Relaxed structures from a DFT study of Al on Re's site at the I2 stacking fault on (0001) in Re (P63/mmc)

They can include metastable forms and reference structures, such as a clean host or a free molecule. Learned potentials proposed many of the starting structures, and made any amorphous part.

A guest at one site (AlRe143), relaxed in r2SCAN:
144
Lattice="8.2762 -4.7783 0 0 9.5565 0 -1.3794 -0.7964 26.7764" pbc="T T T"
Re 5.522 -0.003 -0.003
Re 2.758 4.784 -0.003
Re 6.896 -3.982 2.205
Re 2.758 -1.594 2.207
Re 4.136 0.796 2.205
Re 6.895 0.796 2.209
Re -0.001 3.185 2.207
Re 2.758 3.184 2.205
Re 4.137 5.574 2.209
Re 0 7.963 2.205
Re 5.516 -1.594 2.257
Re 1.378 0.795 2.269
Re 5.517 3.185 2.259
Re 1.378 5.574 2.257
Re 4.13 -2.389 4.455
Re 6.903 -2.39 4.453
Re -0.005 -0.003 4.452
Re 2.769 -0.002 4.452
Re 5.518 0.011 4.452
Re 1.383 2.399 4.452
Re 4.138 2.389 4.456
Re 6.91 2.389 4.453
Re -0.004 4.771 4.455
Re 2.768 4.773 4.452
Re 5.524 4.79 4.453
Re 1.382 7.173 4.453
Re 5.52 -1.596 6.646
Re 1.378 0.796 6.619
Re 5.515 3.184 6.646
Re 1.378 5.578 6.646
Re 6.898 -3.984 6.725
Re 2.76 -1.591 6.724
Re 4.136 0.793 6.724
Re 6.895 0.797 6.695
Re 0.002 3.186 6.724
Re 2.754 3.185 6.724
Re 4.137 5.573 6.695
Re -0.001 7.966 6.725
Re 4.156 -2.389 8.905
Re 6.896 -2.386 8.916
Re 0.016 0.009 8.887
Re 2.747 0.01 8.885
Re 5.531 -0.01 8.905
Re 1.382 2.374 8.885
Re 4.145 2.393 8.912
Re 6.885 2.388 8.906
Re 0.009 4.794 8.905
Re 2.757 4.795 8.905
Re 5.51 4.769 8.906
Re 1.382 7.165 8.916
Re 6.853 -3.982 11.137
Re 2.777 -1.63 11.137
Re 4.18 0.797 11.135
Re 6.897 0.794 11.149
Re -0.023 3.22 11.137
Re 2.781 3.221 11.135
Re 4.136 5.576 11.149
Re -0.022 7.926 11.137
Re 5.522 -1.596 11.183
Al 1.381 0.797 11.2
Re 5.509 3.181 11.184
Re 1.379 5.581 11.183
Re 5.494 -3.177 13.386
Re 1.378 -0.837 13.436
Re 4.115 -0.782 13.364
Re 6.879 -0.783 13.386
Re -0.035 1.612 13.436
Re 2.794 1.613 13.441
Re 5.541 1.6 13.385
Re 1.38 3.954 13.364
Re 4.156 3.999 13.385
Re 6.919 3.995 13.364
Re -0.005 6.347 13.386
Re 2.761 6.349 13.386
Re 4.135 -2.388 15.608
Re 6.897 -2.393 15.614
Re -0.001 0 15.618
Re 2.752 -0.001 15.629
Re 5.509 -0.004 15.618
Re 1.375 2.384 15.629
Re 4.131 2.385 15.606
Re 6.894 2.391 15.619
Re 0 4.775 15.608
Re 2.751 4.773 15.618
Re 5.518 4.774 15.619
Re 1.376 7.17 15.614
Re 5.516 -3.186 17.853
Re 1.379 -0.797 17.853
Re 4.144 -0.8 17.861
Re 6.9 -0.794 17.852
Re -0.001 1.592 17.853
Re 2.761 1.594 17.852
Re 5.517 1.593 17.854
Re 1.379 3.989 17.861
Re 4.138 3.981 17.854
Re 6.894 3.98 17.859
Re -0.001 6.369 17.853
Re 2.763 6.372 17.852
Re 4.134 -2.391 20.087
Re 6.892 -2.389 20.068
Re -0.003 -0.002 20.089
Re 2.756 -0.001 20.063
Re 5.514 -0.001 20.066
Re 1.377 2.387 20.063
Re 4.139 2.39 20.091
Re 6.896 2.387 20.065
Re -0.003 4.776 20.087
Re 2.756 4.776 20.066
Re 5.515 4.778 20.065
Re 1.377 7.163 20.068
Re 5.521 -3.185 22.313
Re 1.385 -0.797 22.316
Re 4.14 -0.792 22.312
Re 6.895 -0.798 22.314
Re 0.002 1.598 22.316
Re 2.758 1.592 22.316
Re 5.523 1.593 22.313
Re 1.385 3.982 22.312
Re 4.141 3.987 22.313
Re 6.896 3.981 22.314
Re 0.002 6.374 22.313
Re 2.757 6.37 22.314
Re 4.136 -2.391 24.514
Re 6.895 -2.391 24.548
Re -0.002 -0.001 24.51
Re 5.514 -0.001 24.547
Re 4.136 2.388 24.512
Re -0.003 4.777 24.514
Re 2.756 4.776 24.547
Re 1.377 7.166 24.548
Re 2.756 -0.001 24.551
Re 1.377 2.387 24.551
Re 6.895 2.387 24.551
Re 5.515 4.778 24.551
Re 2.767 -3.18 26.771
Re 5.516 -3.181 26.773
Re -1.371 -0.791 26.768
Re 1.378 -0.792 26.769
Re 0.003 1.589 26.769
Re 2.767 1.597 26.77
Re 5.515 1.597 26.773
Re -1.371 3.986 26.771
Re 4.141 3.978 26.773
Re 0.003 6.367 26.773

A guest at one site (AlRe143), relaxed in r2SCAN:
144
Lattice="8.2762 -4.7783 0 0 9.5565 0 -1.3794 -0.7964 26.7764" pbc="T T T"
Re 4.141 -2.389 0.025
Re 0.002 0.001 0.039
Re 4.138 2.389 0.025
Re 0.001 4.78 0.025
Re 6.886 -3.979 2.224
Re 2.753 -1.592 2.224
Re 5.522 -1.592 2.227
Re 1.387 0.801 2.223
Re 4.135 0.788 2.226
Re 6.889 0.8 2.225
Re -0.002 3.181 2.224
Re 2.75 3.187 2.226
Re 5.518 3.186 2.225
Re 1.383 5.578 2.227
Re 4.137 5.566 2.225
Re -0.003 7.953 2.224
Re 4.132 -2.384 4.43
Re 0.001 0.001 4.354
Re 4.147 2.394 4.431
Re 0.002 4.77 4.43
Re 6.897 -2.391 4.489
Re 2.758 0.004 4.489
Re 5.519 0.002 4.466
Re 1.383 2.386 4.489
Re 6.903 2.391 4.489
Re 2.761 4.779 4.466
Re 5.522 4.782 4.489
Re 1.378 7.169 4.489
Re 6.911 -3.99 6.665
Re 2.771 -1.599 6.695
Re 5.514 -1.594 6.686
Re 1.365 0.788 6.666
Re 4.139 0.798 6.687
Re 6.898 0.794 6.687
Re 0.001 3.2 6.695
Re 2.761 3.186 6.687
Re 5.504 3.178 6.693
Re 1.377 5.572 6.686
Re 4.137 5.577 6.687
Re 0 7.98 6.665
Re 4.126 -2.378 8.921
Re 6.874 -2.382 8.895
Re 2.779 0.022 8.896
Re 5.522 0.001 8.908
Re 1.409 2.396 8.896
Re 4.158 2.401 8.92
Re 6.909 2.367 8.895
Re 0.003 4.762 8.921
Re 2.762 4.781 8.908
Re 5.504 4.8 8.895
Re 1.374 7.144 8.895
Al 0.002 0.001 8.963
Re 6.872 -3.966 11.195
Re 2.747 -1.584 11.152
Re 5.511 -1.587 11.154
Re 1.407 0.813 11.196
Re 4.149 0.798 11.154
Re 6.895 0.787 11.153
Re 0.002 3.171 11.152
Re 2.766 3.194 11.154
Re 5.528 3.192 11.153
Re 1.381 5.566 11.154
Re 4.129 5.577 11.153
Re 0.001 7.935 11.195
Re 5.518 -3.186 13.373
Re 1.39 -0.802 13.397
Re 4.139 -0.8 13.369
Re 6.903 -0.795 13.358
Re 0.001 1.605 13.397
Re 2.761 1.594 13.364
Re 5.515 1.596 13.37
Re 1.377 3.984 13.369
Re 4.139 3.978 13.37
Re 6.888 3.977 13.381
Re 0 6.371 13.373
Re 2.763 6.376 13.358
Re 4.135 -2.392 15.636
Re 6.894 -2.388 15.628
Re -0.002 -0.001 15.633
Re 2.757 0.002 15.626
Re 5.517 -0.001 15.632
Re 1.38 2.387 15.626
Re 4.134 2.387 15.636
Re 6.896 2.391 15.626
Re -0.004 4.777 15.636
Re 2.757 4.779 15.632
Re 5.519 4.777 15.626
Re 1.379 7.164 15.628
Re 5.52 -3.186 17.834
Re 1.381 -0.796 17.833
Re 4.142 -0.796 17.835
Re 0.001 1.594 17.833
Re 5.516 1.593 17.833
Re 1.381 3.985 17.835
Re 4.138 3.981 17.833
Re 0.001 6.374 17.834
Re 6.899 -0.795 17.857
Re 2.758 1.592 17.86
Re 6.897 3.982 17.86
Re 2.761 6.372 17.857
Re 4.138 -2.389 20.082
Re 6.894 -2.394 20.083
Re 0.001 0.001 20.077
Re 2.755 -0.006 20.082
Re 5.511 0.001 20.082
Re 1.373 2.389 20.082
Re 4.14 2.39 20.081
Re 6.894 2.384 20.083
Re 0 4.778 20.082
Re 2.756 4.772 20.082
Re 5.512 4.779 20.083
Re 1.374 7.168 20.083
Re 5.518 -3.186 22.32
Re 1.38 -0.795 22.322
Re 4.139 -0.796 22.315
Re 6.898 -0.797 22.284
Re 0.002 1.593 22.322
Re 2.759 1.593 22.284
Re 5.518 1.593 22.32
Re 1.38 3.983 22.315
Re 4.139 3.982 22.32
Re 6.897 3.982 22.276
Re 0 6.372 22.32
Re 2.759 6.372 22.284
Re 4.13 -2.395 24.542
Re 6.893 -2.385 24.543
Re -0.008 -0.005 24.543
Re 2.756 0.003 24.541
Re 5.517 -0.005 24.542
Re 1.38 2.385 24.541
Re 4.128 2.383 24.545
Re 6.892 2.392 24.541
Re -0.009 4.774 24.542
Re 2.754 4.781 24.542
Re 5.518 4.773 24.541
Re 1.381 7.162 24.543
Re 5.52 -3.183 26.751
Re 1.382 -0.797 26.75
Re 4.14 -0.796 26.762
Re 0.001 1.595 26.75
Re 5.518 1.594 26.75
Re 1.381 3.983 26.762
Re 4.139 3.981 26.75
Re 0.003 6.372 26.751

A guest at one site (AlRe143), relaxed in r2SCAN:
144
Lattice="8.2762 -4.7783 0 0 9.5565 0 -1.3794 -0.7964 26.7764" pbc="T T T"
Re 1.376 0.794 2.147
Re 5.521 -1.598 2.211
Re 6.894 0.795 2.24
Re 5.508 3.18 2.21
Re 1.377 5.58 2.211
Re 4.135 5.573 2.24
Re 6.895 -3.987 2.259
Re 2.758 -1.591 2.259
Re 4.134 0.791 2.259
Re 0.001 3.184 2.259
Re 2.752 3.184 2.259
Re -0.005 7.965 2.259
Re 0.007 0.004 4.425
Re 2.752 0.006 4.426
Re 1.381 2.38 4.426
Re 4.145 -2.39 4.452
Re 6.891 -2.385 4.464
Re 5.523 -0.003 4.454
Re 4.148 2.395 4.462
Re 6.892 2.387 4.453
Re 0.002 4.785 4.452
Re 2.759 4.785 4.454
Re 5.514 4.775 4.453
Re 1.38 7.16 4.464
Re 6.876 -4.006 6.686
Re 2.785 -1.599 6.686
Re 5.538 -1.606 6.701
Al 1.378 0.795 6.676
Re 4.154 0.773 6.686
Re 6.895 0.795 6.688
Re 0.008 3.212 6.686
Re 2.746 3.211 6.686
Re 5.493 3.171 6.702
Re 1.378 5.599 6.701
Re 4.136 5.574 6.688
Re -0.031 7.958 6.686
Re 4.142 -2.388 8.908
Re 6.899 -2.388 8.905
Re 0.008 0.004 8.933
Re 2.754 0.006 8.935
Re 5.523 0 8.908
Re 1.383 2.382 8.935
Re 4.142 2.392 8.907
Re 6.898 2.389 8.908
Re 0.003 4.781 8.908
Re 2.761 4.783 8.908
Re 5.518 4.779 8.908
Re 1.382 7.169 8.905
Re 6.9 -3.986 11.135
Re 2.759 -1.586 11.135
Re 4.133 0.793 11.136
Re 0.006 3.183 11.135
Re 2.753 3.183 11.136
Re -0.002 7.969 11.135
Re 5.529 -1.599 11.157
Re 1.38 0.797 11.222
Re 6.897 0.797 11.154
Re 5.506 3.179 11.157
Re 1.38 5.588 11.157
Re 4.139 5.575 11.154
Re 5.517 -3.186 13.381
Re 1.379 -0.802 13.381
Re 4.14 -0.797 13.376
Re 6.899 -0.795 13.379
Re -0.005 1.595 13.381
Re 2.765 1.596 13.383
Re 5.518 1.592 13.38
Re 1.38 3.984 13.376
Re 4.137 3.983 13.38
Re 6.895 3.981 13.374
Re -0.001 6.371 13.381
Re 2.761 6.372 13.379
Re 4.136 -2.391 15.631
Re 6.892 -2.388 15.626
Re -0.002 -0.001 15.629
Re 2.756 -0.001 15.618
Re 5.514 -0.003 15.622
Re 1.378 2.387 15.618
Re 4.14 2.39 15.636
Re 6.894 2.389 15.621
Re -0.002 4.777 15.631
Re 2.755 4.777 15.622
Re 5.516 4.776 15.621
Re 1.378 7.162 15.626
Re 5.521 -3.186 17.843
Re 1.382 -0.796 17.845
Re 4.14 -0.793 17.845
Re 6.899 -0.796 17.846
Re 0.002 1.595 17.845
Re 2.759 1.593 17.847
Re 5.521 1.592 17.844
Re 1.383 3.982 17.845
Re 4.14 3.985 17.844
Re 6.897 3.982 17.848
Re 0.001 6.374 17.843
Re 2.76 6.372 17.846
Re 4.138 -2.391 20.067
Re 6.897 -2.391 20.089
Re -0.001 0 20.061
Re 2.757 -0.001 20.09
Re 5.516 -0.002 20.085
Re 1.378 2.389 20.09
Re 4.137 2.388 20.066
Re 6.895 2.388 20.089
Re -0.001 4.779 20.067
Re 2.756 4.778 20.085
Re 5.515 4.777 20.089
Re 1.378 7.168 20.089
Re 5.517 -3.182 22.311
Re 1.379 -0.792 22.306
Re 4.142 -0.798 22.309
Re 6.903 -0.793 22.307
Re 0.004 1.591 22.306
Re 2.765 1.596 22.306
Re 5.516 1.596 22.308
Re 1.38 3.986 22.309
Re 4.14 3.98 22.308
Re 6.903 3.985 22.303
Re 0.003 6.369 22.311
Re 2.765 6.375 22.307
Re 6.893 -2.391 24.531
Re 2.757 0 24.53
Re 5.515 -0.003 24.536
Re 1.378 2.387 24.53
Re 6.894 2.387 24.53
Re 2.755 4.777 24.536
Re 5.514 4.777 24.53
Re 1.376 7.165 24.531
Re 4.135 -2.391 24.568
Re -0.003 -0.002 24.581
Re 4.136 2.388 24.568
Re -0.003 4.776 24.568
Re 5.522 -3.185 26.766
Re 1.389 -0.798 26.767
Re 4.14 -0.789 26.768
Re 6.894 -0.8 26.771
Re 0.003 1.602 26.767
Re 2.759 1.593 26.77
Re 5.526 1.592 26.768
Re 1.387 3.98 26.768
Re 4.142 3.989 26.768
Re 6.894 3.98 26.769
Re 0.002 6.375 26.766
Re 2.755 6.37 26.771

A guest at one site (AlRe143), relaxed in r2SCAN:
144
Lattice="8.2762 -4.7783 0 0 9.5565 0 -1.3794 -0.7964 26.7764" pbc="T T T"
Re 6.895 -2.385 0.003
Re 4.146 2.394 -0.001
Re 1.382 7.164 0.003
Re 6.877 -4.01 2.228
Re 2.785 -1.595 2.229
Re 5.537 -1.607 2.225
Al 1.377 0.795 2.217
Re 4.151 0.77 2.228
Re 6.895 0.793 2.229
Re 0.011 3.209 2.229
Re 2.742 3.21 2.228
Re 5.491 3.17 2.226
Re 1.377 5.599 2.225
Re 4.134 5.575 2.229
Re -0.034 7.961 2.228
Re 6.894 -2.386 4.449
Re 1.381 7.163 4.449
Re 4.144 -2.388 4.457
Re 0.01 0.006 4.479
Re 2.749 0.008 4.479
Re 5.522 -0.002 4.455
Re 1.382 2.376 4.479
Re 4.147 2.394 4.452
Re 6.894 2.388 4.455
Re 0.003 4.783 4.457
Re 2.759 4.784 4.455
Re 5.515 4.777 4.455
Re 6.896 -3.989 6.66
Re 2.76 -1.591 6.659
Re 5.524 -1.598 6.699
Re 4.134 0.789 6.661
Re 6.896 0.795 6.68
Re 0.003 3.186 6.659
Re 2.751 3.186 6.661
Re 5.506 3.179 6.699
Re 1.378 5.583 6.699
Re 4.137 5.574 6.68
Re -0.007 7.967 6.66
Re 1.378 0.795 6.774
Re 4.136 -2.39 8.909
Re 6.901 -2.388 8.909
Re -0.004 -0.002 8.912
Re 2.767 -0.002 8.913
Re 5.518 0.006 8.909
Re 1.381 2.397 8.913
Re 4.139 2.39 8.909
Re 6.904 2.389 8.909
Re -0.002 4.777 8.909
Re 2.764 4.776 8.909
Re 5.52 4.784 8.909
Re 1.382 7.17 8.909
Re 5.516 -1.591 11.138
Re 1.38 0.796 11.128
Re 5.518 3.186 11.138
Re 1.38 5.573 11.138
Re 6.894 -3.982 11.166
Re 2.759 -1.594 11.168
Re 4.14 0.798 11.166
Re 6.897 0.795 11.157
Re -0.001 3.186 11.168
Re 2.761 3.186 11.166
Re 4.137 5.575 11.157
Re -0.002 7.962 11.166
Re 5.517 -3.183 13.374
Re 1.379 -0.794 13.377
Re 4.141 -0.796 13.378
Re 6.895 -0.799 13.377
Re 0.002 1.591 13.377
Re 2.759 1.593 13.379
Re 5.52 1.595 13.375
Re 1.381 3.984 13.378
Re 4.142 3.983 13.375
Re 6.894 3.98 13.38
Re 0.002 6.369 13.374
Re 2.756 6.371 13.377
Re 4.137 -2.391 15.624
Re 6.897 -2.391 15.631
Re -0.002 -0.001 15.619
Re 2.758 -0.002 15.634
Re 5.516 0 15.629
Re 1.377 2.39 15.634
Re 4.135 2.387 15.622
Re 6.896 2.387 15.633
Re -0.003 4.778 15.624
Re 2.758 4.777 15.629
Re 5.515 4.778 15.633
Re 1.378 7.169 15.631
Re 5.518 -3.183 17.847
Re 1.38 -0.793 17.842
Re 4.142 -0.797 17.845
Re 6.901 -0.794 17.842
Re 0.004 1.592 17.842
Re 2.762 1.595 17.843
Re 5.518 1.594 17.845
Re 1.381 3.985 17.845
Re 4.14 3.981 17.845
Re 6.899 3.983 17.839
Re 0.003 6.37 17.847
Re 2.762 6.373 17.842
Re 4.136 -2.391 20.098
Re 6.895 -2.39 20.075
Re -0.001 -0.001 20.112
Re 2.759 0 20.074
Re 5.517 -0.001 20.081
Re 1.38 2.389 20.074
Re 4.136 2.388 20.098
Re 6.895 2.388 20.075
Re -0.002 4.777 20.098
Re 2.757 4.778 20.081
Re 5.516 4.777 20.075
Re 1.377 7.166 20.075
Re 5.52 -3.184 22.303
Re 1.386 -0.797 22.305
Re 4.14 -0.791 22.306
Re 6.896 -0.798 22.31
Re 0.003 1.599 22.305
Re 2.761 1.594 22.308
Re 5.525 1.593 22.306
Re 1.385 3.981 22.306
Re 4.142 3.988 22.306
Re 6.895 3.981 22.309
Re 0.003 6.373 22.303
Re 2.756 6.371 22.31
Re 4.142 -2.394 24.536
Re -0.002 -0.001 24.473
Re 5.515 -0.002 24.55
Re 4.128 2.383 24.537
Re -0.003 4.784 24.536
Re 2.756 4.777 24.55
Re 6.897 -2.392 24.569
Re 2.754 -0.006 24.57
Re 1.372 2.388 24.57
Re 6.891 2.391 24.57
Re 5.516 4.772 24.57
Re 1.377 7.169 24.569
Re -1.374 -0.793 26.741
Re 1.375 -0.79 26.743
Re 0.003 1.586 26.743
Re 2.764 -3.187 26.766
Re 4.145 -0.798 26.769
Re 5.515 1.59 26.769
Re -1.377 3.987 26.766
Re 1.381 3.989 26.769
Re 4.135 3.981 26.769

A guest at one site (AlRe143), relaxed in r2SCAN:
144
Lattice="8.2762 -4.7783 0 0 9.5565 0 -1.3794 -0.7964 26.7764" pbc="T T T"
Re 4.12 -2.374 -0.001
Al 0.003 0.001 0.007
Re 4.165 2.404 -0.001
Re 0.004 4.756 -0.001
Re 2.76 -1.596 2.217
Re 5.513 -1.591 2.231
Re 4.142 0.796 2.227
Re 6.895 0.791 2.227
Re -0.003 3.188 2.217
Re 2.761 3.189 2.227
Re 5.511 3.182 2.222
Re 1.378 5.57 2.231
Re 4.133 5.576 2.227
Re 6.901 -3.987 2.257
Re 1.375 0.794 2.258
Re -0.002 7.97 2.257
Re 6.899 -2.391 4.431
Re 2.759 0.006 4.43
Re 5.52 0.001 4.449
Re 1.385 2.387 4.43
Re 6.903 2.39 4.43
Re 2.761 4.78 4.449
Re 5.522 4.783 4.43
Re 1.379 7.17 4.431
Re 4.134 -2.384 4.456
Re 0 0 4.518
Re 4.147 2.394 4.456
Re 0.002 4.772 4.456
Re 6.893 -3.98 6.693
Re 2.758 -1.594 6.696
Re 5.519 -1.593 6.689
Re 1.381 0.798 6.689
Re 4.136 0.792 6.692
Re 6.893 0.799 6.691
Re -0.001 3.186 6.696
Re 2.754 3.186 6.692
Re 5.515 3.184 6.692
Re 1.38 5.576 6.689
Re 4.138 5.571 6.691
Re -0.001 7.959 6.693
Re 4.14 -2.388 8.897
Re 6.899 -2.386 8.91
Re 0.001 0.001 8.885
Re 2.761 0.001 8.911
Re 5.519 0 8.906
Re 1.381 2.391 8.911
Re 4.14 2.39 8.896
Re 6.897 2.391 8.911
Re 0.002 4.78 8.897
Re 2.76 4.78 8.906
Re 5.519 4.777 8.911
Re 1.383 7.168 8.91
Re 6.897 -3.982 11.16
Re 2.759 -1.592 11.155
Re 5.516 -1.595 11.16
Re 1.379 0.796 11.163
Re 4.138 0.795 11.158
Re 6.896 0.797 11.159
Re 0.001 3.185 11.155
Re 2.757 3.186 11.158
Re 5.513 3.183 11.156
Re 1.377 5.575 11.16
Re 4.138 5.573 11.159
Re 0 7.964 11.16
Re 5.519 -3.189 13.384
Re 1.38 -0.796 13.385
Re 4.138 -0.797 13.381
Re 6.897 -0.798 13.367
Re 0 1.593 13.385
Re 2.759 1.593 13.368
Re 5.517 1.593 13.384
Re 1.379 3.982 13.381
Re 4.138 3.982 13.384
Re 6.894 3.98 13.36
Re -0.002 6.374 13.384
Re 2.757 6.372 13.367
Re 4.133 -2.393 15.626
Re 6.893 -2.387 15.627
Re -0.005 -0.003 15.624
Re 2.756 0.001 15.626
Re 5.517 -0.003 15.627
Re 1.379 2.386 15.626
Re 4.131 2.385 15.627
Re 6.894 2.391 15.624
Re -0.005 4.776 15.626
Re 2.756 4.779 15.627
Re 5.518 4.774 15.624
Re 1.379 7.163 15.627
Re 5.52 -3.184 17.833
Re 1.381 -0.796 17.833
Re 4.139 -0.796 17.843
Re 0.001 1.594 17.833
Re 5.517 1.593 17.833
Re 1.38 3.983 17.843
Re 4.138 3.981 17.833
Re 0.002 6.372 17.833
Re 6.898 -0.796 17.868
Re 2.759 1.593 17.868
Re 6.897 3.982 17.884
Re 2.76 6.372 17.868
Re 4.141 -2.388 20.081
Re 6.894 -2.393 20.078
Re 0.005 0.003 20.08
Re 2.755 -0.008 20.079
Re 5.511 0.003 20.078
Re 1.371 2.39 20.079
Re 4.138 2.389 20.081
Re 6.894 2.381 20.078
Re 0.002 4.781 20.081
Re 2.758 4.771 20.078
Re 5.509 4.78 20.078
Re 1.374 7.167 20.078
Re 6.898 3.982 22.222
Re 5.518 -3.187 22.34
Re 1.38 -0.789 22.341
Re 4.14 -0.795 22.32
Re 6.898 -0.805 22.293
Re 0.007 1.59 22.341
Re 2.769 1.599 22.293
Re 5.525 1.593 22.34
Re 1.381 3.983 22.32
Re 4.142 3.989 22.34
Re -0.001 6.373 22.34
Re 2.752 6.376 22.293
Re 4.132 -2.39 24.538
Re 6.894 -2.384 24.549
Re -0.01 -0.006 24.519
Re 2.761 0.001 24.543
Re 5.517 -0.006 24.542
Re 1.381 2.39 24.543
Re 4.127 2.383 24.544
Re 6.893 2.401 24.519
Re -0.004 4.773 24.538
Re 2.753 4.781 24.542
Re 5.526 4.769 24.519
Re 1.383 7.163 24.549
Re 5.492 -3.183 26.766
Re 1.398 -0.767 26.766
Re 4.143 -0.797 26.767
Re 0.035 1.595 26.766
Re 5.536 1.569 26.766
Re 1.382 3.987 26.767
Re 4.126 4.01 26.766
Re -0.011 6.348 26.766
